Relaxed structures from a DFT study of these cases:
- a 2-atom Cu cluster on bare ZrN(100)
- a single Cu adatom on bare ZrN(100)
- a 3-atom Cu cluster on bare ZrN(100)
- a 4-atom Cu cluster on bare ZrN(100)
- a 5-atom Cu cluster on bare ZrN(100)
- a 6-atom Cu cluster on bare ZrN(100)

They can include metastable forms and reference structures, such as a clean host or a free molecule. Learned potentials proposed many of the starting structures, and made any amorphous part.

A slab (Cu2N52Zr52), relaxed in PBEsol with the first 52 atoms held:
106
Lattice="11.6696 0 0 0 11.6696 0 0 0 25.4" pbc="T T F"
N 0 0 2
Zr 2.244 0.449 2
N 4.488 0.898 2
Zr 6.732 1.346 2
N 8.977 1.795 2
Zr 11.221 2.244 2
N 1.795 2.693 2
Zr 4.04 3.142 2
N 6.284 3.591 2
Zr 8.528 4.04 2
N 10.772 4.488 2
Zr 1.346 4.937 2
N 3.591 5.386 2
Zr 5.835 5.835 2
N 8.079 6.284 2
Zr 10.323 6.732 2
N 0.898 7.181 2
Zr 3.142 7.63 2
N 5.386 8.079 2
Zr 7.63 8.528 2
N 9.874 8.977 2
Zr 0.449 9.425 2
N 2.693 9.874 2
Zr 4.937 10.323 2
N 7.181 10.772 2
Zr 9.425 11.221 2
Zr 0 0 4.289
N 2.244 0.449 4.289
Zr 4.488 0.898 4.289
N 6.732 1.346 4.289
Zr 8.977 1.795 4.289
N 11.221 2.244 4.289
Zr 1.795 2.693 4.289
N 4.04 3.142 4.289
Zr 6.284 3.591 4.289
N 8.528 4.04 4.289
Zr 10.772 4.488 4.289
N 1.346 4.937 4.289
Zr 3.591 5.386 4.289
N 5.835 5.835 4.289
Zr 8.079 6.284 4.289
N 10.323 6.732 4.289
Zr 0.898 7.181 4.289
N 3.142 7.63 4.289
Zr 5.386 8.079 4.289
N 7.63 8.528 4.289
Zr 9.874 8.977 4.289
N 0.449 9.425 4.289
Zr 2.693 9.874 4.289
N 4.937 10.323 4.289
Zr 7.181 10.772 4.289
N 9.425 11.221 4.289
Zr 11.219 2.243 6.549
Zr 5.829 5.835 6.55
Zr 10.329 6.733 6.55
Zr 4.939 10.324 6.549
N 11.668 -0.001 6.575
Zr 2.244 0.449 6.551
N 4.49 0.898 6.575
Zr 6.737 1.345 6.553
N 8.978 1.798 6.576
N 1.791 2.696 6.599
Zr 4.036 3.144 6.554
N 6.285 3.59 6.574
Zr 8.529 4.039 6.551
N 10.776 4.489 6.601
Zr 1.355 4.951 6.585
N 3.594 5.381 6.597
N 8.079 6.284 6.573
N 0.894 7.186 6.597
Zr 3.134 7.616 6.585
N 5.382 8.079 6.601
Zr 7.629 8.528 6.551
N 9.873 8.978 6.574
Zr 0.452 9.423 6.554
N 2.697 9.871 6.599
N 7.18 10.77 6.576
Zr 9.421 11.223 6.553
Zr 4.5 0.905 8.727
Zr 8.973 1.788 8.729
Zr 6.306 3.578 8.726
Zr 8.079 6.284 8.725
Zr 9.852 8.989 8.726
Zr 7.184 10.779 8.729
Zr 11.658 11.662 8.727
Zr 1.8 2.65 8.755
Zr 10.734 4.482 8.756
N 1.303 4.871 8.816
Zr 3.674 5.325 8.793
Zr 0.815 7.242 8.793
N 3.186 7.696 8.816
Zr 5.424 8.085 8.756
Zr 2.689 9.917 8.756
N 2.244 0.449 8.89
N 6.737 1.339 8.881
N 11.213 2.241 8.863
N 4.056 3.129 8.864
N 8.53 4.034 8.884
N 5.851 5.827 8.862
N 10.307 6.74 8.862
N 7.628 8.533 8.884
N 0.432 9.439 8.864
N 4.945 10.326 8.863
N 9.421 11.229 8.881
Cu 1.607 5.327 10.649
Cu 2.882 7.24 10.65

A slab (Cu3N52Zr52), relaxed in r2SCAN+rVV10 with the first 52 atoms held:
107
Lattice="11.6696 0 0 0 11.6696 0 0 0 25.4" pbc="T T F"
N 0 0 2
Zr 2.244 0.449 2
N 4.488 0.898 2
Zr 6.732 1.346 2
N 8.977 1.795 2
Zr 11.221 2.244 2
N 1.795 2.693 2
Zr 4.04 3.142 2
N 6.284 3.591 2
Zr 8.528 4.04 2
N 10.772 4.488 2
Zr 1.346 4.937 2
N 3.591 5.386 2
Zr 5.835 5.835 2
N 8.079 6.284 2
Zr 10.323 6.732 2
N 0.898 7.181 2
Zr 3.142 7.63 2
N 5.386 8.079 2
Zr 7.63 8.528 2
N 9.874 8.977 2
Zr 0.449 9.425 2
N 2.693 9.874 2
Zr 4.937 10.323 2
N 7.181 10.772 2
Zr 9.425 11.221 2
Zr 0 0 4.289
N 2.244 0.449 4.289
Zr 4.488 0.898 4.289
N 6.732 1.346 4.289
Zr 8.977 1.795 4.289
N 11.221 2.244 4.289
Zr 1.795 2.693 4.289
N 4.04 3.142 4.289
Zr 6.284 3.591 4.289
N 8.528 4.04 4.289
Zr 10.772 4.488 4.289
N 1.346 4.937 4.289
Zr 3.591 5.386 4.289
N 5.835 5.835 4.289
Zr 8.079 6.284 4.289
N 10.323 6.732 4.289
Zr 0.898 7.181 4.289
N 3.142 7.63 4.289
Zr 5.386 8.079 4.289
N 7.63 8.528 4.289
Zr 9.874 8.977 4.289
N 0.449 9.425 4.289
Zr 2.693 9.874 4.289
N 4.937 10.323 4.289
Zr 7.181 10.772 4.289
N 9.425 11.221 4.289
Zr 2.249 0.449 6.577
N 4.49 0.898 6.607
Zr 6.73 1.344 6.578
N 8.976 1.795 6.628
Zr 11.219 2.247 6.573
N 1.794 2.697 6.606
Zr 4.04 3.143 6.577
N 6.288 3.592 6.629
Zr 8.529 4.045 6.592
N 10.769 4.49 6.637
Zr 1.337 4.945 6.577
N 3.588 5.388 6.609
Zr 5.837 5.836 6.573
N 8.081 6.281 6.637
Zr 10.322 6.731 6.578
Zr 3.133 7.63 6.576
N 5.385 8.078 6.606
Zr 7.64 8.524 6.578
N 9.878 8.973 6.65
Zr 0.446 9.417 6.573
N 2.688 9.873 6.62
Zr 4.938 10.323 6.576
N 7.184 10.768 6.609
Zr 9.428 11.214 6.577
N 0.002 11.667 6.618
N 0.893 7.184 6.65
Zr 0.006 0.011 8.783
Zr 4.489 0.895 8.775
Zr 8.979 1.769 8.799
Zr 1.807 2.689 8.773
Zr 6.259 3.588 8.8
Zr 3.587 5.388 8.775
N 10.326 6.738 8.757
Zr 5.375 8.083 8.772
N 0.476 9.461 8.832
Zr 2.703 9.879 8.786
Zr 7.176 10.766 8.777
N 2.249 0.446 8.912
N 6.729 1.345 8.907
N 11.232 2.236 8.894
N 4.04 3.14 8.916
N 8.493 3.987 8.851
Zr 10.82 4.454 8.854
N 1.352 4.935 8.897
N 5.821 5.84 8.893
Zr 8.031 6.321 8.854
Zr 0.917 7.182 8.879
N 3.141 7.634 8.904
N 7.623 8.532 8.898
Zr 9.871 8.998 8.878
N 4.936 10.328 8.915
N 9.426 11.221 8.906
Cu 8.899 4.601 10.771
Cu 10.21 6.562 10.752
Cu 11.492 8.48 11.119

A slab (Cu3N52Zr52), relaxed in r2SCAN+rVV10 with the first 52 atoms held:
107
Lattice="11.6696 0 0 0 11.6696 0 0 0 25.4" pbc="T T F"
N 0 0 2
Zr 2.244 0.449 2
N 4.488 0.898 2
Zr 6.732 1.346 2
N 8.977 1.795 2
Zr 11.221 2.244 2
N 1.795 2.693 2
Zr 4.04 3.142 2
N 6.284 3.591 2
Zr 8.528 4.04 2
N 10.772 4.488 2
Zr 1.346 4.937 2
N 3.591 5.386 2
Zr 5.835 5.835 2
N 8.079 6.284 2
Zr 10.323 6.732 2
N 0.898 7.181 2
Zr 3.142 7.63 2
N 5.386 8.079 2
Zr 7.63 8.528 2
N 9.874 8.977 2
Zr 0.449 9.425 2
N 2.693 9.874 2
Zr 4.937 10.323 2
N 7.181 10.772 2
Zr 9.425 11.221 2
Zr 0 0 4.289
N 2.244 0.449 4.289
Zr 4.488 0.898 4.289
N 6.732 1.346 4.289
Zr 8.977 1.795 4.289
N 11.221 2.244 4.289
Zr 1.795 2.693 4.289
N 4.04 3.142 4.289
Zr 6.284 3.591 4.289
N 8.528 4.04 4.289
Zr 10.772 4.488 4.289
N 1.346 4.937 4.289
Zr 3.591 5.386 4.289
N 5.835 5.835 4.289
Zr 8.079 6.284 4.289
N 10.323 6.732 4.289
Zr 0.898 7.181 4.289
N 3.142 7.63 4.289
Zr 5.386 8.079 4.289
N 7.63 8.528 4.289
Zr 9.874 8.977 4.289
N 0.449 9.425 4.289
Zr 2.693 9.874 4.289
N 4.937 10.323 4.289
Zr 7.181 10.772 4.289
N 9.425 11.221 4.289
N 0.004 0 6.602
Zr 2.252 0.461 6.576
Zr 6.723 1.351 6.573
N 8.973 1.792 6.618
Zr 11.224 2.246 6.573
N 1.795 2.696 6.642
Zr 4.037 3.143 6.579
Zr 8.52 4.035 6.576
N 10.772 4.491 6.631
Zr 1.354 4.933 6.597
N 3.59 5.386 6.642
Zr 5.831 5.823 6.577
N 8.075 6.28 6.605
Zr 10.318 6.735 6.579
N 0.9 7.177 6.63
Zr 3.146 7.628 6.572
N 5.386 8.081 6.603
Zr 7.629 8.527 6.579
N 9.875 8.975 6.603
Zr 0.451 9.425 6.578
N 2.695 9.877 6.604
Zr 4.936 10.333 6.575
N 7.18 10.777 6.617
Zr 9.428 11.215 6.579
N 4.491 0.901 6.656
N 6.282 3.586 6.656
N 4.046 3.138 8.748
N 6.768 1.319 8.832
Zr 8.991 1.785 8.787
Zr 10.74 4.486 8.804
N 1.288 4.976 8.848
Zr 8.07 6.292 8.781
Zr 0.896 7.212 8.806
Zr 5.393 8.094 8.775
Zr 9.87 8.976 8.779
Zr 2.695 9.878 8.777
Zr 7.187 10.757 8.789
Zr 11.664 11.652 8.776
N 2.244 0.445 8.904
Zr 4.49 0.876 8.893
N 11.214 2.233 8.901
Zr 1.756 2.633 8.864
Zr 6.309 3.595 8.891
N 8.527 4.037 8.916
Zr 3.638 5.443 8.865
N 5.838 5.841 8.905
N 10.325 6.733 8.916
N 3.148 7.641 8.899
N 7.636 8.529 8.928
N 0.447 9.422 8.929
N 4.941 10.328 8.913
N 9.421 11.216 8.923
Cu 3.861 3.261 10.741
Cu 1.891 4.58 10.753
Cu 5.783 1.973 11.125

A slab (Cu3N52Zr52), relaxed in r2SCAN+rVV10 with the first 52 atoms held:
107
Lattice="11.6696 0 0 0 11.6696 0 0 0 25.4" pbc="T T F"
N 0 0 2
Zr 2.244 0.449 2
N 4.488 0.898 2
Zr 6.732 1.346 2
N 8.977 1.795 2
Zr 11.221 2.244 2
N 1.795 2.693 2
Zr 4.04 3.142 2
N 6.284 3.591 2
Zr 8.528 4.04 2
N 10.772 4.488 2
Zr 1.346 4.937 2
N 3.591 5.386 2
Zr 5.835 5.835 2
N 8.079 6.284 2
Zr 10.323 6.732 2
N 0.898 7.181 2
Zr 3.142 7.63 2
N 5.386 8.079 2
Zr 7.63 8.528 2
N 9.874 8.977 2
Zr 0.449 9.425 2
N 2.693 9.874 2
Zr 4.937 10.323 2
N 7.181 10.772 2
Zr 9.425 11.221 2
Zr 0 0 4.289
N 2.244 0.449 4.289
Zr 4.488 0.898 4.289
N 6.732 1.346 4.289
Zr 8.977 1.795 4.289
N 11.221 2.244 4.289
Zr 1.795 2.693 4.289
N 4.04 3.142 4.289
Zr 6.284 3.591 4.289
N 8.528 4.04 4.289
Zr 10.772 4.488 4.289
N 1.346 4.937 4.289
Zr 3.591 5.386 4.289
N 5.835 5.835 4.289
Zr 8.079 6.284 4.289
N 10.323 6.732 4.289
Zr 0.898 7.181 4.289
N 3.142 7.63 4.289
Zr 5.386 8.079 4.289
N 7.63 8.528 4.289
Zr 9.874 8.977 4.289
N 0.449 9.425 4.289
Zr 2.693 9.874 4.289
N 4.937 10.323 4.289
Zr 7.181 10.772 4.289
N 9.425 11.221 4.289
Zr 2.245 0.451 6.577
N 4.487 0.899 6.643
Zr 6.73 1.344 6.572
N 8.979 1.795 6.605
Zr 11.232 2.237 6.575
N 1.798 2.693 6.642
Zr 4.036 3.135 6.596
N 6.279 3.589 6.628
Zr 8.527 4.038 6.578
N 10.773 4.484 6.604
Zr 1.349 4.934 6.574
N 3.593 5.385 6.628
Zr 5.837 5.839 6.579
N 8.078 6.283 6.604
Zr 10.319 6.73 6.58
N 0.894 7.184 6.618
Zr 3.138 7.636 6.576
N 5.383 8.083 6.606
Zr 7.63 8.529 6.578
N 9.879 8.978 6.618
Zr 0.453 9.433 6.575
Zr 4.926 10.327 6.575
N 7.182 10.771 6.604
Zr 9.434 11.222 6.574
N 2.689 9.876 6.652
N 0.004 11.667 6.653
N 2.24 0.442 8.745
Zr 8.978 1.794 8.778
Zr 6.312 3.594 8.804
Zr 10.756 4.494 8.778
Zr 3.589 5.415 8.802
Zr 8.079 6.287 8.78
Zr 0.89 7.167 8.789
Zr 5.395 8.085 8.781
Zr 9.86 8.971 8.791
N 0.422 9.389 8.839
Zr 7.195 10.766 8.776
Zr 11.644 0.003 8.886
Zr 4.542 0.855 8.865
N 6.742 1.34 8.9
N 11.215 2.246 8.901
Zr 1.74 2.73 8.864
N 4.076 3.196 8.852
N 8.526 4.041 8.929
N 1.336 4.942 8.903
N 5.837 5.835 8.915
N 10.319 6.736 8.923
N 3.142 7.632 8.915
N 7.632 8.524 8.928
Zr 2.703 9.848 8.884
N 4.944 10.319 8.902
N 9.428 11.219 8.911
Cu 2.341 0.595 10.742
Cu 3.663 2.569 10.766
Cu 1.042 10.323 11.062

A slab (Cu3N52Zr52), relaxed in r2SCAN+rVV10 with the first 52 atoms held:
107
Lattice="11.6696 0 0 0 11.6696 0 0 0 25.4" pbc="T T F"
N 0 0 2
Zr 2.244 0.449 2
N 4.488 0.898 2
Zr 6.732 1.346 2
N 8.977 1.795 2
Zr 11.221 2.244 2
N 1.795 2.693 2
Zr 4.04 3.142 2
N 6.284 3.591 2
Zr 8.528 4.04 2
N 10.772 4.488 2
Zr 1.346 4.937 2
N 3.591 5.386 2
Zr 5.835 5.835 2
N 8.079 6.284 2
Zr 10.323 6.732 2
N 0.898 7.181 2
Zr 3.142 7.63 2
N 5.386 8.079 2
Zr 7.63 8.528 2
N 9.874 8.977 2
Zr 0.449 9.425 2
N 2.693 9.874 2
Zr 4.937 10.323 2
N 7.181 10.772 2
Zr 9.425 11.221 2
Zr 0 0 4.289
N 2.244 0.449 4.289
Zr 4.488 0.898 4.289
N 6.732 1.346 4.289
Zr 8.977 1.795 4.289
N 11.221 2.244 4.289
Zr 1.795 2.693 4.289
N 4.04 3.142 4.289
Zr 6.284 3.591 4.289
N 8.528 4.04 4.289
Zr 10.772 4.488 4.289
N 1.346 4.937 4.289
Zr 3.591 5.386 4.289
N 5.835 5.835 4.289
Zr 8.079 6.284 4.289
N 10.323 6.732 4.289
Zr 0.898 7.181 4.289
N 3.142 7.63 4.289
Zr 5.386 8.079 4.289
N 7.63 8.528 4.289
Zr 9.874 8.977 4.289
N 0.449 9.425 4.289
Zr 2.693 9.874 4.289
N 4.937 10.323 4.289
Zr 7.181 10.772 4.289
N 9.425 11.221 4.289
Zr 2.238 0.454 6.58
N 4.487 0.9 6.606
Zr 6.731 1.342 6.571
N 8.975 1.796 6.609
Zr 11.224 2.241 6.579
N 1.799 2.698 6.605
Zr 4.04 3.15 6.577
N 6.283 3.596 6.646
Zr 8.526 4.047 6.57
N 10.773 4.489 6.612
Zr 1.352 4.937 6.576
Zr 5.84 5.855 6.607
N 8.082 6.279 6.63
Zr 10.314 6.729 6.567
N 0.895 7.183 6.606
Zr 3.149 7.63 6.568
N 5.385 8.082 6.634
Zr 7.615 8.515 6.606
N 9.866 8.972 6.648
Zr 0.444 9.429 6.573
N 2.692 9.874 6.6
Zr 4.94 10.321 6.573
Zr 9.419 11.214 6.575
N 11.662 11.667 6.602
N 3.598 5.39 6.653
N 7.181 10.765 6.653
Zr 0.001 0.007 8.778
Zr 4.471 0.894 8.777
Zr 8.989 1.797 8.777
Zr 1.791 2.687 8.781
Zr 6.296 3.557 8.824
Zr 10.795 4.475 8.788
Zr 3.558 5.387 8.841
N 5.817 5.783 8.829
Zr 0.898 7.184 8.774
N 7.669 8.561 8.822
Zr 9.903 8.974 8.829
Zr 2.66 9.898 8.772
Zr 7.167 10.808 8.843
N 2.236 0.461 8.932
N 6.731 1.345 8.927
N 11.222 2.236 8.927
N 4.035 3.148 8.904
N 8.546 4.008 8.857
N 1.354 4.938 8.926
Zr 8.169 6.219 8.893
N 10.353 6.731 8.854
N 3.121 7.645 8.882
Zr 5.29 8.148 8.875
N 0.438 9.429 8.926
N 4.91 10.342 8.886
N 9.424 11.218 8.9
Cu 6.014 6.236 10.704
Cu 7.34 8.234 10.701
Cu 8.183 6.239 11.644

A slab (Cu3N52Zr52), relaxed in r2SCAN+rVV10 with the first 52 atoms held:
107
Lattice="11.6696 0 0 0 11.6696 0 0 0 25.4" pbc="T T F"
N 0 0 2
Zr 2.244 0.449 2
N 4.488 0.898 2
Zr 6.732 1.346 2
N 8.977 1.795 2
Zr 11.221 2.244 2
N 1.795 2.693 2
Zr 4.04 3.142 2
N 6.284 3.591 2
Zr 8.528 4.04 2
N 10.772 4.488 2
Zr 1.346 4.937 2
N 3.591 5.386 2
Zr 5.835 5.835 2
N 8.079 6.284 2
Zr 10.323 6.732 2
N 0.898 7.181 2
Zr 3.142 7.63 2
N 5.386 8.079 2
Zr 7.63 8.528 2
N 9.874 8.977 2
Zr 0.449 9.425 2
N 2.693 9.874 2
Zr 4.937 10.323 2
N 7.181 10.772 2
Zr 9.425 11.221 2
Zr 0 0 4.289
N 2.244 0.449 4.289
Zr 4.488 0.898 4.289
N 6.732 1.346 4.289
Zr 8.977 1.795 4.289
N 11.221 2.244 4.289
Zr 1.795 2.693 4.289
N 4.04 3.142 4.289
Zr 6.284 3.591 4.289
N 8.528 4.04 4.289
Zr 10.772 4.488 4.289
N 1.346 4.937 4.289
Zr 3.591 5.386 4.289
N 5.835 5.835 4.289
Zr 8.079 6.284 4.289
N 10.323 6.732 4.289
Zr 0.898 7.181 4.289
N 3.142 7.63 4.289
Zr 5.386 8.079 4.289
N 7.63 8.528 4.289
Zr 9.874 8.977 4.289
N 0.449 9.425 4.289
Zr 2.693 9.874 4.289
N 4.937 10.323 4.289
Zr 7.181 10.772 4.289
N 9.425 11.221 4.289
N 11.668 0.001 6.609
Zr 2.248 0.445 6.581
N 4.492 0.903 6.605
Zr 6.733 1.355 6.577
N 8.976 1.801 6.645
Zr 11.219 2.251 6.57
N 1.796 2.693 6.612
Zr 4.044 3.143 6.577
Zr 8.532 4.058 6.607
N 10.775 4.484 6.63
Zr 1.338 4.934 6.567
N 3.588 5.388 6.607
Zr 5.842 5.835 6.567
N 8.078 6.286 6.633
Zr 10.308 6.719 6.607
N 0.889 7.176 6.647
Zr 3.137 7.634 6.573
N 5.385 8.079 6.6
Zr 7.633 8.526 6.573
Zr 0.443 9.42 6.575
N 2.686 9.872 6.601
Zr 4.931 10.329 6.582
N 7.18 10.775 6.605
Zr 9.424 11.217 6.57
N 6.291 3.595 6.652
N 9.874 8.969 6.65
Zr 0.012 0.001 8.778
Zr 4.485 0.891 8.782
Zr 8.989 1.761 8.825
Zr 1.818 2.679 8.79
Zr 6.25 3.592 8.841
N 8.51 3.988 8.825
Zr 3.591 5.389 8.775
N 10.363 6.768 8.825
Zr 0.926 7.18 8.828
Zr 5.353 8.104 8.772
Zr 9.859 9.012 8.838
Zr 2.693 9.881 8.779
Zr 7.165 10.77 8.777
N 2.244 0.44 8.928
N 6.727 1.353 8.905
N 11.238 2.212 8.857
N 4.047 3.143 8.929
Zr 10.863 4.424 8.893
N 1.376 4.937 8.855
N 5.813 5.85 8.882
Zr 7.981 6.352 8.875
N 3.131 7.634 8.926
N 7.604 8.547 8.886
N 0.448 9.422 8.904
N 4.929 10.336 8.932
N 9.424 11.22 8.928
Cu 8.698 4.435 10.701
Cu 10.024 6.425 10.701
Cu 10.864 4.427 11.646

A slab (Cu3N52Zr52), relaxed in RPBE with the first 52 atoms held:
107
Lattice="11.6696 0 0 0 11.6696 0 0 0 25.4" pbc="T T F"
N 0 0 2
Zr 2.244 0.449 2
N 4.488 0.898 2
Zr 6.732 1.346 2
N 8.977 1.795 2
Zr 11.221 2.244 2
N 1.795 2.693 2
Zr 4.04 3.142 2
N 6.284 3.591 2
Zr 8.528 4.04 2
N 10.772 4.488 2
Zr 1.346 4.937 2
N 3.591 5.386 2
Zr 5.835 5.835 2
N 8.079 6.284 2
Zr 10.323 6.732 2
N 0.898 7.181 2
Zr 3.142 7.63 2
N 5.386 8.079 2
Zr 7.63 8.528 2
N 9.874 8.977 2
Zr 0.449 9.425 2
N 2.693 9.874 2
Zr 4.937 10.323 2
N 7.181 10.772 2
Zr 9.425 11.221 2
Zr 0 0 4.289
N 2.244 0.449 4.289
Zr 4.488 0.898 4.289
N 6.732 1.346 4.289
Zr 8.977 1.795 4.289
N 11.221 2.244 4.289
Zr 1.795 2.693 4.289
N 4.04 3.142 4.289
Zr 6.284 3.591 4.289
N 8.528 4.04 4.289
Zr 10.772 4.488 4.289
N 1.346 4.937 4.289
Zr 3.591 5.386 4.289
N 5.835 5.835 4.289
Zr 8.079 6.284 4.289
N 10.323 6.732 4.289
Zr 0.898 7.181 4.289
N 3.142 7.63 4.289
Zr 5.386 8.079 4.289
N 7.63 8.528 4.289
Zr 9.874 8.977 4.289
N 0.449 9.425 4.289
Zr 2.693 9.874 4.289
N 4.937 10.323 4.289
Zr 7.181 10.772 4.289
N 9.425 11.221 4.289
N 0.005 0.002 6.633
Zr 2.252 0.461 6.622
Zr 6.726 1.349 6.607
N 8.974 1.792 6.642
Zr 11.226 2.245 6.616
Zr 4.038 3.142 6.621
Zr 8.519 4.037 6.619
Zr 1.352 4.935 6.627
Zr 5.829 5.823 6.623
N 8.074 6.28 6.636
Zr 10.318 6.735 6.619
Zr 3.145 7.628 6.615
N 5.385 8.078 6.633
Zr 7.627 8.525 6.62
N 9.875 8.975 6.633
Zr 0.452 9.428 6.62
N 2.695 9.878 6.634
Zr 4.936 10.331 6.619
N 7.181 10.775 6.643
Zr 9.429 11.216 6.619
N 4.491 0.901 6.687
N 1.797 2.697 6.676
N 6.28 3.586 6.686
N 10.772 4.49 6.652
N 3.589 5.384 6.677
N 0.898 7.179 6.653
Zr 8.992 1.787 8.837
N 4.048 3.137 8.835
Zr 10.743 4.488 8.85
Zr 8.071 6.289 8.837
Zr 5.39 8.09 8.832
Zr 9.872 8.976 8.835
Zr 2.695 9.878 8.834
Zr 7.19 10.756 8.841
Zr 11.667 11.658 8.833
Zr 4.502 0.878 8.947
N 6.767 1.321 8.888
Zr 1.759 2.66 8.925
Zr 6.309 3.582 8.944
N 1.295 4.972 8.92
Zr 3.614 5.432 8.925
Zr 0.892 7.209 8.852
N 2.244 0.448 8.985
N 11.217 2.239 8.989
N 8.525 4.035 9.003
N 5.835 5.838 8.987
N 10.323 6.735 8.997
N 3.143 7.639 8.986
N 7.634 8.526 9.008
N 0.448 9.427 9.009
N 4.943 10.325 8.999
N 9.424 11.216 9.002
Cu 3.886 3.243 10.901
Cu 1.893 4.579 10.997
Cu 5.818 1.938 11.386

A slab (Cu3N52Zr52), relaxed in PBEsol with the first 52 atoms held:
107
Lattice="11.6696 0 0 0 11.6696 0 0 0 25.4" pbc="T T F"
N 0 0 2
Zr 2.244 0.449 2
N 4.488 0.898 2
Zr 6.732 1.346 2
N 8.977 1.795 2
Zr 11.221 2.244 2
N 1.795 2.693 2
Zr 4.04 3.142 2
N 6.284 3.591 2
Zr 8.528 4.04 2
N 10.772 4.488 2
Zr 1.346 4.937 2
N 3.591 5.386 2
Zr 5.835 5.835 2
N 8.079 6.284 2
Zr 10.323 6.732 2
N 0.898 7.181 2
Zr 3.142 7.63 2
N 5.386 8.079 2
Zr 7.63 8.528 2
N 9.874 8.977 2
Zr 0.449 9.425 2
N 2.693 9.874 2
Zr 4.937 10.323 2
N 7.181 10.772 2
Zr 9.425 11.221 2
Zr 0 0 4.289
N 2.244 0.449 4.289
Zr 4.488 0.898 4.289
N 6.732 1.346 4.289
Zr 8.977 1.795 4.289
N 11.221 2.244 4.289
Zr 1.795 2.693 4.289
N 4.04 3.142 4.289
Zr 6.284 3.591 4.289
N 8.528 4.04 4.289
Zr 10.772 4.488 4.289
N 1.346 4.937 4.289
Zr 3.591 5.386 4.289
N 5.835 5.835 4.289
Zr 8.079 6.284 4.289
N 10.323 6.732 4.289
Zr 0.898 7.181 4.289
N 3.142 7.63 4.289
Zr 5.386 8.079 4.289
N 7.63 8.528 4.289
Zr 9.874 8.977 4.289
N 0.449 9.425 4.289
Zr 2.693 9.874 4.289
N 4.937 10.323 4.289
Zr 7.181 10.772 4.289
N 9.425 11.221 4.289
Zr 3.145 7.628 6.55
N 0.001 -0.001 6.574
Zr 2.248 0.457 6.551
N 4.49 0.901 6.612
Zr 6.725 1.349 6.556
N 8.973 1.793 6.587
Zr 11.222 2.246 6.552
N 1.794 2.694 6.607
Zr 4.036 3.143 6.557
N 6.282 3.587 6.611
Zr 8.524 4.037 6.553
N 10.773 4.491 6.599
Zr 1.353 4.934 6.579
N 3.591 5.386 6.607
Zr 5.834 5.827 6.552
N 8.078 6.282 6.577
Zr 10.32 6.736 6.555
N 0.9 7.178 6.599
N 5.387 8.081 6.574
Zr 7.63 8.528 6.555
N 9.874 8.976 6.577
Zr 0.449 9.424 6.554
N 2.693 9.876 6.575
Zr 4.936 10.33 6.551
N 7.178 10.776 6.588
Zr 9.426 11.217 6.556
Zr 8.99 1.788 8.739
N 4.046 3.137 8.717
Zr 8.07 6.292 8.731
Zr 5.392 8.093 8.726
Zr 9.869 8.978 8.732
Zr 2.694 9.877 8.728
Zr 7.185 10.758 8.741
Zr 11.663 11.654 8.728
Zr 4.479 0.869 8.817
N 6.771 1.317 8.832
Zr 1.76 2.625 8.803
Zr 6.31 3.607 8.815
Zr 10.742 4.487 8.752
N 1.283 4.981 8.832
Zr 3.646 5.441 8.803
Zr 0.896 7.212 8.755
N 2.24 0.44 8.868
N 11.214 2.232 8.866
N 8.53 4.042 8.875
N 5.841 5.845 8.869
N 10.323 6.737 8.871
N 3.149 7.641 8.863
N 7.635 8.53 8.883
N 0.445 9.423 8.885
N 4.939 10.322 8.871
N 9.42 11.216 8.88
Cu 3.905 3.231 10.684
Cu 1.93 4.554 10.68
Cu 5.868 1.919 10.929

A slab (Cu4N52Zr52), relaxed in r2SCAN+rVV10 with the first 52 atoms held:
108
Lattice="11.6696 0 0 0 11.6696 0 0 0 25.4" pbc="T T F"
N 0 0 2
Zr 2.244 0.449 2
N 4.488 0.898 2
Zr 6.732 1.346 2
N 8.977 1.795 2
Zr 11.221 2.244 2
N 1.795 2.693 2
Zr 4.04 3.142 2
N 6.284 3.591 2
Zr 8.528 4.04 2
N 10.772 4.488 2
Zr 1.346 4.937 2
N 3.591 5.386 2
Zr 5.835 5.835 2
N 8.079 6.284 2
Zr 10.323 6.732 2
N 0.898 7.181 2
Zr 3.142 7.63 2
N 5.386 8.079 2
Zr 7.63 8.528 2
N 9.874 8.977 2
Zr 0.449 9.425 2
N 2.693 9.874 2
Zr 4.937 10.323 2
N 7.181 10.772 2
Zr 9.425 11.221 2
Zr 0 0 4.289
N 2.244 0.449 4.289
Zr 4.488 0.898 4.289
N 6.732 1.346 4.289
Zr 8.977 1.795 4.289
N 11.221 2.244 4.289
Zr 1.795 2.693 4.289
N 4.04 3.142 4.289
Zr 6.284 3.591 4.289
N 8.528 4.04 4.289
Zr 10.772 4.488 4.289
N 1.346 4.937 4.289
Zr 3.591 5.386 4.289
N 5.835 5.835 4.289
Zr 8.079 6.284 4.289
N 10.323 6.732 4.289
Zr 0.898 7.181 4.289
N 3.142 7.63 4.289
Zr 5.386 8.079 4.289
N 7.63 8.528 4.289
Zr 9.874 8.977 4.289
N 0.449 9.425 4.289
Zr 2.693 9.874 4.289
N 4.937 10.323 4.289
Zr 7.181 10.772 4.289
N 9.425 11.221 4.289
Zr 2.238 0.442 6.577
N 4.484 0.897 6.609
Zr 6.734 1.35 6.578
N 8.98 1.79 6.619
Zr 11.222 2.239 6.576
N 1.794 2.692 6.611
Zr 4.043 3.143 6.578
N 6.286 3.591 6.607
Zr 8.527 4.04 6.578
N 10.773 4.491 6.62
Zr 1.345 4.942 6.576
N 3.588 5.392 6.611
Zr 5.836 5.831 6.576
N 8.085 6.286 6.621
Zr 10.329 6.744 6.576
Zr 3.131 7.633 6.575
N 5.387 8.079 6.609
Zr 7.64 8.53 6.57
N 9.879 8.977 6.647
Zr 0.45 9.425 6.583
N 2.69 9.874 6.648
Zr 4.938 10.326 6.572
N 7.186 10.772 6.62
Zr 9.435 11.214 6.573
N 0.895 7.186 6.663
N -0.001 11.664 6.668
N 0.458 9.425 8.735
Zr 4.493 0.91 8.774
Zr 8.969 1.798 8.786
Zr 1.802 2.703 8.775
Zr 6.285 3.591 8.776
Zr 10.769 4.479 8.788
Zr 3.601 5.383 8.776
Zr 8.077 6.276 8.793
N 10.305 6.701 8.838
Zr 5.398 8.073 8.77
Zr 7.172 10.777 8.791
N 9.398 11.244 8.829
Zr 11.663 0.04 8.896
N 2.255 0.465 8.866
N 6.736 1.353 8.914
N 11.223 2.238 8.914
N 4.045 3.141 8.916
N 8.526 4.041 8.913
N 1.352 4.942 8.911
N 5.834 5.833 8.912
Zr 0.909 7.138 8.891
N 3.156 7.619 8.865
N 7.617 8.523 8.875
Zr 9.808 8.97 8.903
Zr 2.758 9.886 8.852
N 4.94 10.325 8.917
Cu 0.673 9.467 10.588
Cu 10.789 7.824 11.268
Cu 10.278 10.249 11.354
Cu 0.396 9.286 12.759
